Relaxed point defects in Ba8TaW3Zn4O24 (Pm-3m)

Each is one defect in a periodic cell, named by the atoms that it adds and removes. Nearby atoms may have rearranged, and its site needn't be the most stable one. Unless it was free, the lattice is the bulk crystal's, which may come from another functional.

One O vacancy (Ba16O47Ta2W6Zn8), relaxed in r2SCAN:
79
Lattice="8.1319 8.1319 0 8.1319 0 8.1319 -16.2638 -16.2638 -16.2638" pbc="T T T"
Ba -6.133 -6.166 -14.181
O -12.201 -14.331 -12.2
O -10.082 -12.198 -12.207
O -8.153 -10.277 -12.207
O -5.995 -8.132 -12.198
W -4.069 -8.132 -12.198
O -8.101 -12.198 -10.269
O -4.07 -8.14 -10.277
Ba -6.133 -10.097 -10.215
Ba -2.035 -6.11 -10.159
Ta -8.129 -16.256 -8.132
O -8.062 -14.215 -8.132
O -4.299 -10.378 -8.132
O -8.062 -10.18 -8.132
Ta -8.129 -8.14 -8.132
O -6.151 -8.113 -8.132
Zn -4.084 -8.073 -8.132
O -2.01 -8.127 -8.132
O -4.085 -5.98 -8.132
O -2.175 -4.066 -8.132
Zn -0.202 -4.066 -8.132
O -4.244 -12.198 -6.283
Ba -1.98 -10.085 -6.054
O -0.019 -8.116 -6.141
Ba -2.035 -6.11 -6.105
O -4.07 -8.14 -5.987
O 0.031 -4.066 -5.995
Ba 1.999 -1.966 -6.049
O -4.069 -10.065 -4.068
O -2.15 -8.132 -4.066
Zn -0.003 -8.132 -4.066
O -0.021 -5.987 -4.057
O -1.95 -4.066 -4.057
W -0.006 -4.066 -4.06
O -0.021 -2.145 -4.057
O 2.137 0 -4.066
W 4.062 0 -4.066
O 4.063 1.933 -4.064
O 1.917 -4.066 -4.043
Zn 4.049 -4.066 -4.018
Ba -1.98 -6.179 -2.078
O -0.024 -4.066 -2.139
O 4.062 0.008 -2.145
Ba 1.999 1.966 -2.083
O -0.019 -8.148 -1.991
Ba 2.011 -6.115 -2.022
Ba 2.011 -2.017 -2.022
Ba 6.096 -2.022 -2.027
O 4.047 -4.066 -1.926
Zn 0.099 -4.066 0
O 2.126 -4.066 0
W 4.035 -4.066 0
O 4.047 -2.151 0
Zn 4.048 -0.058 0
O 1.981 -0.019 0
O 6.122 -0.004 0
O 8.106 1.976 0
O 3.833 2.246 0
W 4.273 4.066 0
O 6.054 4.066 0
O 8.106 6.156 0
O 4.047 -4.066 1.926
Ba 6.096 -2.022 2.027
O 8.113 -0.016 1.991
Ba 10.143 2.017 2.022
Ba 10.143 6.115 2.022
O 4.062 0.008 2.145
Ba 6.152 1.953 2.078
O 8.108 4.066 2.139
Zn 4.049 -4.066 4.018
O 10.049 4.066 4.043
O 5.982 0 4.066
Zn 8.129 0 4.066
O 8.111 2.145 4.057
W 8.126 4.066 4.06
O 12.195 6.199 4.068
Ba 6.152 -1.953 6.054
O 8.113 0.016 6.141
O 12.02 4.066 6.283
